Relaxed structures from a DFT study of Ni(EtCp)2 adsorbed on hydroxylated α-Al2O3(0001), with 15.3 bridging OH per nm²

They can include metastable forms and reference structures, such as a clean host or a free molecule. Learned potentials proposed many of the starting structures, and made any amorphous part.

The free adsorbate (C14H18Ni, net moment 2 μB), relaxed in r2SCAN+rVV10:
33
C14H18Ni
Ni -0.167 -0.526 -0.85
C 0.108 -1.812 0.865
C -1.127 -1.113 1.005
C -1.485 -0.186 2.124
C -2.557 0.836 1.767
C -1.948 -1.491 -0.096
C -1.227 -2.415 -0.902
C 0.045 -2.615 -0.307
H 0.951 -1.734 1.536
H -0.579 0.33 2.46
H -1.824 -0.778 2.983
H -2.745 1.512 2.602
H -2.253 1.431 0.904
H -3.501 0.348 1.519
H -2.942 -1.123 -0.298
H -1.578 -2.864 -1.818
H 0.834 -3.243 -0.689
C 0.306 1.589 -0.871
C 1.503 0.848 -1.086
C 2.74 0.86 -0.243
C 2.514 1.333 1.187
C 1.321 0.097 -2.283
C 0.03 0.379 -2.805
C -0.6 1.301 -1.93
H 0.111 2.246 -0.038
H 3.175 -0.144 -0.238
H 3.488 1.505 -0.72
H 1.767 0.714 1.687
H 2.162 2.366 1.213
H 3.438 1.285 1.764
H 2.045 -0.582 -2.71
H -0.404 -0.052 -3.694
H -1.599 1.696 -2.036

A slab (Al49C14H39NiO84, net moment 2 μB), relaxed in r2SCAN+rVV10 with the first 35 atoms held:
187
Lattice="12.5758 0 0 -6.2879 10.891 0 0 0 31" pbc="T T F"
Al 0.001 0 5
Al 8.085 1.556 5
Al 3.594 3.112 5
Al -0.897 4.668 5
Al 7.187 6.224 5
Al 2.696 7.78 5
Al -1.796 9.335 5
O 11.002 0.59 5.137
O 1.299 1.069 5.137
O 3.871 1.453 5.137
O 6.511 2.146 5.137
O 9.383 2.625 5.137
O -0.621 3.009 5.137
O 2.019 3.702 5.137
O 4.892 4.181 5.137
O 7.464 4.565 5.137
O -2.472 5.258 5.137
O 0.401 5.737 5.137
O 2.972 6.121 5.137
O 5.612 6.814 5.137
O -4.091 7.293 5.137
O -1.519 7.677 5.137
O 1.121 8.369 5.137
O 3.994 8.848 5.137
O 6.565 9.233 5.137
O -3.37 9.925 5.137
O -0.498 10.404 5.137
O 2.074 10.789 5.137
Al 5.391 1.038 6.002
Al 0.899 2.594 6.002
Al 8.984 4.149 6.002
Al 4.492 5.705 6.002
Al 0.001 7.261 6.002
Al -4.49 8.817 6.002
Al 3.594 10.373 6.002
Al 2.696 0.519 6.28
Al 10.78 2.075 6.281
Al 6.289 3.631 6.281
Al 1.797 5.187 6.281
Al -2.694 6.742 6.281
Al 5.39 8.299 6.281
Al 0.899 9.854 6.281
O 4.275 0.066 7.28
O 6.789 0.56 7.279
O 9.598 0.933 7.28
O -0.216 1.622 7.28
O 2.298 2.115 7.276
O 5.107 2.489 7.277
O 7.868 3.177 7.282
O 10.381 3.671 7.278
O 0.614 4.045 7.278
O 3.377 4.734 7.28
O 5.891 5.228 7.278
O 8.699 5.601 7.279
O -1.114 6.289 7.28
O 1.399 6.783 7.279
O 4.208 7.157 7.28
O 6.97 7.845 7.282
O -3.092 8.338 7.278
O -0.283 8.712 7.278
O 2.479 9.401 7.281
O 4.992 9.895 7.279
O -4.775 10.268 7.279
Al 0.002 0 8.15
Al 3.595 3.111 8.146
Al -1.795 9.334 8.149
Al 8.086 1.555 8.153
Al -0.898 4.666 8.152
Al 7.188 6.222 8.152
Al 2.697 7.779 8.153
Al 5.389 1.038 8.61
Al 0.895 2.595 8.61
Al 8.98 4.15 8.613
Al 4.49 5.707 8.611
Al -0.001 7.262 8.611
Al -4.494 8.817 8.611
Al 3.59 10.374 8.613
O 8.36 0.122 9.466
O 11.185 0.479 9.469
O 1.113 0.966 9.464
O 3.869 1.677 9.46
O 6.693 2.034 9.472
O 9.196 2.521 9.468
O -0.624 3.232 9.463
O 2.203 3.59 9.464
O 4.71 4.074 9.461
O 7.462 4.789 9.465
O -2.288 5.145 9.467
O 0.214 5.631 9.465
O 2.971 6.347 9.464
O 5.796 6.703 9.47
O 8.298 7.188 9.467
O -1.521 7.9 9.461
O 1.305 8.258 9.469
O 3.808 8.745 9.469
O 6.564 9.457 9.466
O -3.189 9.813 9.468
O -0.682 10.298 9.464
Al 2.695 0.519 10.387
Al 10.779 2.075 10.39
Al 6.292 3.631 10.392
Al 1.796 5.187 10.387
Al -2.693 6.74 10.386
Al 5.392 8.299 10.391
Al 0.9 9.853 10.391
Al 12.554 0.021 10.718
Al 8.062 1.577 10.726
Al 3.576 3.128 10.709
Al -0.919 4.688 10.724
Al 7.166 6.245 10.724
Al 2.673 7.801 10.725
Al -1.816 9.352 10.716
O 6.936 0.445 11.614
H 4.829 0.609 11.615
O 9.605 1.101 11.572
O -0.416 1.546 11.627
O 2.452 2.004 11.608
H 0.331 2.17 11.621
O 5.11 2.66 11.575
O 7.661 3.099 11.631
O -2.043 3.556 11.612
O 0.624 4.214 11.567
O 3.187 4.663 11.6
O 6.036 5.115 11.606
H 3.94 5.28 11.606
O 8.707 5.767 11.568
O -1.322 6.21 11.626
O 1.543 6.669 11.604
O 4.215 7.326 11.573
O 6.766 7.766 11.633
O -2.942 8.223 11.608
O -0.279 8.881 11.57
O 2.272 9.322 11.63
O 5.145 9.782 11.615
O -4.771 10.447 11.576
O -2.211 10.882 11.609
H 8.414 3.715 11.653
H -0.567 6.823 11.65
H 7.519 8.381 11.655
H 3.024 9.937 11.655
H 7.325 0.16 12.445
H -1.656 3.285 12.448
H 6.407 4.842 12.449
H -2.545 7.931 12.432
H 5.545 9.505 12.443
H 9.767 1.362 12.478
H 2.825 1.738 12.454
H 5.249 2.938 12.481
H 0.766 4.427 12.491
H 8.881 6.013 12.476
H 1.892 6.394 12.455
H 4.378 7.595 12.477
H -0.117 9.135 12.479
H -4.649 10.753 12.475
H 2.645 3.836 13.499
H -3.117 9.883 13.581
H 4.945 0.847 13.875
H 0.701 2.014 13.894
H 4.144 5.557 13.88
H 7.331 8.797 14.256
C 2.211 3.568 14.453
C -3.324 9.722 14.641
H -5.341 10.529 14.636
C 1.186 2.599 14.665
H 5.172 4.401 14.713
C 4.617 5.335 14.837
C 4.623 0.812 14.907
H -2.849 8.764 14.899
C -4.828 9.594 14.877
H 5.333 6.13 15.055
C -2.648 10.805 15.421
Ni 2.982 1.988 15.729
C 2.571 4.126 15.713
H 5.849 2.394 15.906
H -5.053 9.364 15.921
C 5.101 1.618 15.977
C 3.587 5.2 15.954
C 0.914 2.551 16.058
H 3.067 6.158 16.077
H 0.204 1.901 16.546
C 1.767 3.489 16.702
C 3.509 0.187 16.813
H 4.09 5.011 16.908
C 4.412 1.231 17.156
H -3.454 10.581 17.494
H 1.817 3.673 17.766
H 4.53 1.67 18.135

A slab (Al49C14H39NiO84, net moment 2 μB), relaxed in r2SCAN+rVV10 with the first 35 atoms held:
187
Lattice="12.5758 0 0 -6.2879 10.891 0 0 0 31" pbc="T T F"
Al 0.001 0 5
Al 8.085 1.556 5
Al 3.594 3.112 5
Al -0.897 4.668 5
Al 7.187 6.224 5
Al 2.696 7.78 5
Al -1.796 9.335 5
O 11.002 0.59 5.137
O 1.299 1.069 5.137
O 3.871 1.453 5.137
O 6.511 2.146 5.137
O 9.383 2.625 5.137
O -0.621 3.009 5.137
O 2.019 3.702 5.137
O 4.892 4.181 5.137
O 7.464 4.565 5.137
O -2.472 5.258 5.137
O 0.401 5.737 5.137
O 2.972 6.121 5.137
O 5.612 6.814 5.137
O -4.091 7.293 5.137
O -1.519 7.677 5.137
O 1.121 8.369 5.137
O 3.994 8.848 5.137
O 6.565 9.233 5.137
O -3.37 9.925 5.137
O -0.498 10.404 5.137
O 2.074 10.789 5.137
Al 5.391 1.038 6.002
Al 0.899 2.594 6.002
Al 8.984 4.149 6.002
Al 4.492 5.705 6.002
Al 0.001 7.261 6.002
Al -4.49 8.817 6.002
Al 3.594 10.373 6.002
Al 2.696 0.519 6.28
Al 10.78 2.075 6.281
Al 6.289 3.631 6.281
Al 1.797 5.187 6.281
Al -2.694 6.742 6.281
Al 5.39 8.299 6.281
Al 0.899 9.854 6.281
O 4.275 0.065 7.281
O 6.789 0.56 7.279
O 9.597 0.933 7.28
O -0.217 1.622 7.28
O 2.297 2.115 7.276
O 5.107 2.488 7.278
O 7.868 3.177 7.282
O 10.381 3.671 7.278
O 0.614 4.045 7.278
O 3.377 4.734 7.28
O 5.891 5.228 7.278
O 8.699 5.601 7.279
O -1.114 6.289 7.28
O 1.399 6.783 7.279
O 4.208 7.157 7.28
O 6.97 7.845 7.282
O -3.093 8.338 7.278
O -0.283 8.712 7.278
O 2.479 9.401 7.282
O 4.992 9.894 7.279
O -4.775 10.268 7.279
Al 0.001 0 8.149
Al 3.594 3.111 8.146
Al -1.795 9.333 8.149
Al 8.086 1.555 8.153
Al -0.898 4.666 8.151
Al 7.187 6.222 8.152
Al 2.696 7.778 8.153
Al 5.388 1.038 8.61
Al 0.895 2.595 8.61
Al 8.98 4.15 8.612
Al 4.49 5.707 8.612
Al -0.001 7.262 8.611
Al -4.495 8.817 8.611
Al 3.59 10.374 8.613
O 8.36 0.122 9.466
O 11.185 0.479 9.468
O 1.112 0.966 9.463
O 3.868 1.676 9.461
O 6.693 2.033 9.471
O 9.195 2.521 9.468
O -0.624 3.231 9.463
O 2.203 3.59 9.465
O 4.709 4.074 9.462
O 7.461 4.789 9.465
O -2.289 5.145 9.467
O 0.213 5.631 9.465
O 2.971 6.346 9.464
O 5.795 6.703 9.471
O 8.298 7.188 9.467
O -1.521 7.9 9.461
O 1.305 8.258 9.469
O 3.808 8.745 9.469
O 6.564 9.457 9.466
O -3.19 9.812 9.469
O -0.683 10.298 9.464
Al 2.694 0.518 10.387
Al 10.778 2.075 10.389
Al 6.291 3.63 10.391
Al 1.796 5.187 10.387
Al -2.693 6.74 10.385
Al 5.391 8.298 10.392
Al 0.9 9.853 10.391
Al 12.553 0.021 10.717
Al 8.062 1.577 10.726
Al 3.575 3.128 10.71
Al -0.919 4.688 10.723
Al 7.165 6.245 10.725
Al 2.673 7.8 10.726
Al -1.817 9.352 10.716
O 6.935 0.445 11.613
H 4.827 0.607 11.61
O 9.604 1.101 11.572
O -0.416 1.546 11.626
O 2.451 2.004 11.608
H 0.33 2.17 11.618
O 5.11 2.658 11.573
O 7.661 3.098 11.631
O -2.044 3.556 11.612
O 0.623 4.214 11.567
O 3.185 4.662 11.602
O 6.035 5.114 11.607
H 3.939 5.277 11.611
O 8.706 5.767 11.568
O -1.322 6.21 11.626
O 1.542 6.669 11.604
H -0.566 6.822 11.649
O 4.214 7.326 11.574
O 6.765 7.766 11.633
O -2.941 8.222 11.609
O -0.279 8.881 11.57
O 2.271 9.321 11.63
O 5.144 9.782 11.615
O -4.772 10.448 11.577
O -2.212 10.881 11.609
H 8.412 3.715 11.653
H 7.518 8.38 11.658
H 3.023 9.937 11.655
H 7.321 0.162 12.446
H -1.657 3.286 12.448
H 6.405 4.841 12.449
H -2.541 7.926 12.43
H 5.544 9.507 12.444
H 9.766 1.363 12.477
H 2.82 1.74 12.457
H 5.255 2.925 12.481
H 0.763 4.428 12.491
H 8.879 6.015 12.476
H 1.891 6.395 12.455
H 4.377 7.595 12.478
H -0.116 9.133 12.479
H -4.655 10.766 12.473
H 2.617 3.842 13.507
H -3.237 9.802 13.602
H 4.82 0.763 13.836
H 0.651 2.039 13.878
H 4.096 5.58 13.908
H 7.166 8.816 14.285
C 2.174 3.573 14.456
H -5.45 10.565 14.593
C 1.138 2.612 14.655
H 5.127 4.399 14.7
C -3.463 9.685 14.665
C 4.52 0.75 14.874
C 4.578 5.332 14.854
C -4.974 9.623 14.88
H -3.03 8.719 14.96
H 5.301 6.118 15.083
C -2.754 10.767 15.418
Ni 2.92 1.967 15.716
C 2.535 4.114 15.724
H 5.795 2.321 15.829
C 5.035 1.56 15.924
H -5.223 9.444 15.929
C 0.861 2.554 16.047
C 3.561 5.175 15.979
H 3.047 6.132 16.133
H 0.141 1.907 16.526
C 1.721 3.476 16.703
C 3.435 0.167 16.809
H 4.074 4.96 16.922
C 4.364 1.198 17.121
H -3.522 10.581 17.51
H 1.769 3.649 17.769
H 4.512 1.646 18.092

A slab (Al49C14H39NiO84, net moment 2 μB), relaxed in r2SCAN+rVV10 with the first 35 atoms held:
187
Lattice="12.5758 0 0 -6.2879 10.891 0 0 0 31" pbc="T T F"
Al 0.001 0 5
Al 8.085 1.556 5
Al 3.594 3.112 5
Al -0.897 4.668 5
Al 7.187 6.224 5
Al 2.696 7.78 5
Al -1.796 9.335 5
O 11.002 0.59 5.137
O 1.299 1.069 5.137
O 3.871 1.453 5.137
O 6.511 2.146 5.137
O 9.383 2.625 5.137
O -0.621 3.009 5.137
O 2.019 3.702 5.137
O 4.892 4.181 5.137
O 7.464 4.565 5.137
O -2.472 5.258 5.137
O 0.401 5.737 5.137
O 2.972 6.121 5.137
O 5.612 6.814 5.137
O -4.091 7.293 5.137
O -1.519 7.677 5.137
O 1.121 8.369 5.137
O 3.994 8.848 5.137
O 6.565 9.233 5.137
O -3.37 9.925 5.137
O -0.498 10.404 5.137
O 2.074 10.789 5.137
Al 5.391 1.038 6.002
Al 0.899 2.594 6.002
Al 8.984 4.149 6.002
Al 4.492 5.705 6.002
Al 0.001 7.261 6.002
Al -4.49 8.817 6.002
Al 3.594 10.373 6.002
Al 2.694 0.521 6.281
Al 10.781 2.075 6.281
Al 6.289 3.63 6.281
Al 1.797 5.187 6.282
Al -2.694 6.742 6.28
Al 5.39 8.299 6.282
Al 0.9 9.854 6.281
O 4.275 0.067 7.279
O 6.791 0.559 7.276
O 9.6 0.931 7.279
O -0.217 1.623 7.279
O 2.298 2.117 7.275
O 5.109 2.489 7.277
O 7.87 3.175 7.282
O 10.381 3.672 7.278
O 0.614 4.048 7.278
O 3.378 4.734 7.28
O 5.891 5.226 7.276
O 8.698 5.601 7.28
O -1.117 6.291 7.283
O 1.398 6.783 7.28
O 4.208 7.156 7.28
O 6.971 7.843 7.281
O -3.093 8.338 7.28
O -0.286 8.711 7.28
O 2.48 9.399 7.282
O 4.995 9.893 7.279
O -4.776 10.266 7.279
Al 7.185 6.221 8.146
Al -1.797 9.338 8.145
Al 0.002 0.004 8.155
Al 8.09 1.55 8.151
Al 3.594 3.111 8.152
Al -0.897 4.667 8.154
Al 2.696 7.777 8.154
Al 5.39 1.04 8.608
Al 0.897 2.6 8.612
Al 8.983 4.144 8.61
Al 4.485 5.703 8.612
Al -0.004 7.264 8.614
Al -4.494 8.819 8.608
Al 3.598 10.369 8.614
O 8.366 0.117 9.465
O 11.194 0.466 9.47
O 1.113 0.966 9.455
O 3.873 1.687 9.454
O 6.7 2.025 9.469
O 9.203 2.516 9.467
O -0.624 3.238 9.461
O 2.204 3.6 9.464
O 4.711 4.075 9.465
O 7.459 4.778 9.461
O -2.293 5.147 9.467
O 0.207 5.638 9.469
O 2.969 6.346 9.466
O 5.794 6.693 9.47
O 8.291 7.187 9.472
O -1.53 7.907 9.473
O 1.304 8.259 9.47
O 3.812 8.741 9.472
O 6.57 9.44 9.473
O -3.19 9.82 9.47
O -0.674 10.297 9.455
Al 2.7 0.555 10.391
Al 10.793 2.067 10.386
Al 6.29 3.608 10.389
Al 1.792 5.19 10.396
Al -2.704 6.743 10.374
Al 5.395 8.29 10.395
Al 0.906 9.851 10.391
Al 0.01 0.001 10.731
Al 8.077 1.566 10.723
Al 3.578 3.143 10.725
Al -0.928 4.7 10.729
Al 7.147 6.199 10.713
Al 2.677 7.799 10.727
Al -1.803 9.378 10.703
O 4.091 0.009 11.589
O 6.947 0.439 11.612
H 4.833 0.634 11.63
O 9.618 1.096 11.573
O -0.4 1.545 11.597
O 2.43 2.035 11.575
H 0.363 2.15 11.57
O 5.114 2.643 11.568
O 7.672 3.086 11.628
O -2.041 3.556 11.617
H 8.432 3.691 11.642
O 0.613 4.236 11.568
O 3.18 4.668 11.62
O 6.034 5.078 11.612
H 3.923 5.295 11.641
O 8.706 5.779 11.555
O -1.35 6.238 11.621
O 1.54 6.678 11.604
O 4.219 7.322 11.574
O -3.004 8.292 11.62
O -0.29 8.882 11.576
O 2.276 9.32 11.631
O 5.179 9.765 11.625
O -4.734 10.551 11.626
H -0.593 6.848 11.654
O 6.748 7.7 11.653
H 7.591 8.165 11.681
H 3.023 9.942 11.657
H -4.321 9.695 11.78
H 7.334 0.155 12.443
H -1.645 3.277 12.447
H 6.425 4.801 12.443
H 9.765 1.372 12.479
H 2.647 1.703 12.451
H 5.257 2.909 12.476
H 0.77 4.414 12.497
H 8.911 5.932 12.476
H 1.876 6.403 12.46
H 4.377 7.591 12.479
H -2.628 8.012 12.46
H -0.144 9.16 12.48
H 5.571 9.512 12.465
H 0.548 2.303 13.56
H 2.713 3.894 13.744
H -3.415 10.493 13.682
H 11.201 1.196 14.086
H 7.337 8.893 14.073
H 4.986 1.138 14.18
C 0.947 2.727 14.469
H 6.533 10.41 14.457
C 2.106 3.553 14.573
H 10.423 2.673 14.678
C -3.089 10.79 14.666
C 4.322 0.731 14.93
C 6.807 9.431 14.861
C 10.754 1.67 14.964
H 5.894 8.874 15.086
H 9.872 1.092 15.251
Ni 2.5 1.728 15.611
C 0.42 2.514 15.774
C -3.717 10.477 15.906
C 2.305 3.839 15.952
C -0.821 1.743 16.115
C -4.901 9.583 16.106
C 4.393 0.945 16.331
H 12.009 0.724 16.426
H 3.103 4.435 16.369
H -4.551 8.592 16.421
C 1.273 3.195 16.687
H 5.119 1.554 16.848
C 3.313 0.241 16.933
H -5.498 9.959 16.942
H 11.282 2.208 16.986
H 1.153 3.215 17.761
H 3.085 0.21 17.989

The free adsorbate (C14H18Ni, net moment 2 μB), relaxed in r2SCAN+rVV10:
33
C14H18Ni
Ni -0.075 -0.005 0.344
C -1.285 1.566 1.189
C -0.463 2.124 0.167
C 0.558 3.203 0.358
C 1.598 3.277 -0.751
C -0.817 1.478 -1.052
C -1.848 0.536 -0.784
C -2.139 0.592 0.604
H -1.25 1.834 2.235
H 1.053 3.054 1.323
H 0.044 4.169 0.435
H 2.344 4.043 -0.535
H 2.112 2.321 -0.868
H 1.138 3.526 -1.709
H -0.363 1.655 -2.015
H -2.311 -0.118 -1.506
H -2.862 -0.014 1.127
C 0.372 -1.885 1.317
C 0.567 -2.028 -0.087
C -0.139 -2.975 -1.007
C -1.513 -3.411 -0.514
C 1.591 -1.11 -0.462
C 2.025 -0.414 0.699
C 1.269 -0.893 1.8
H -0.35 -2.422 1.913
H -0.228 -2.508 -1.993
H 0.488 -3.863 -1.154
H -2.157 -2.546 -0.344
H -1.441 -3.962 0.425
H -1.999 -4.063 -1.242
H 1.96 -0.963 -1.467
H 2.781 0.356 0.735
H 1.342 -0.548 2.82
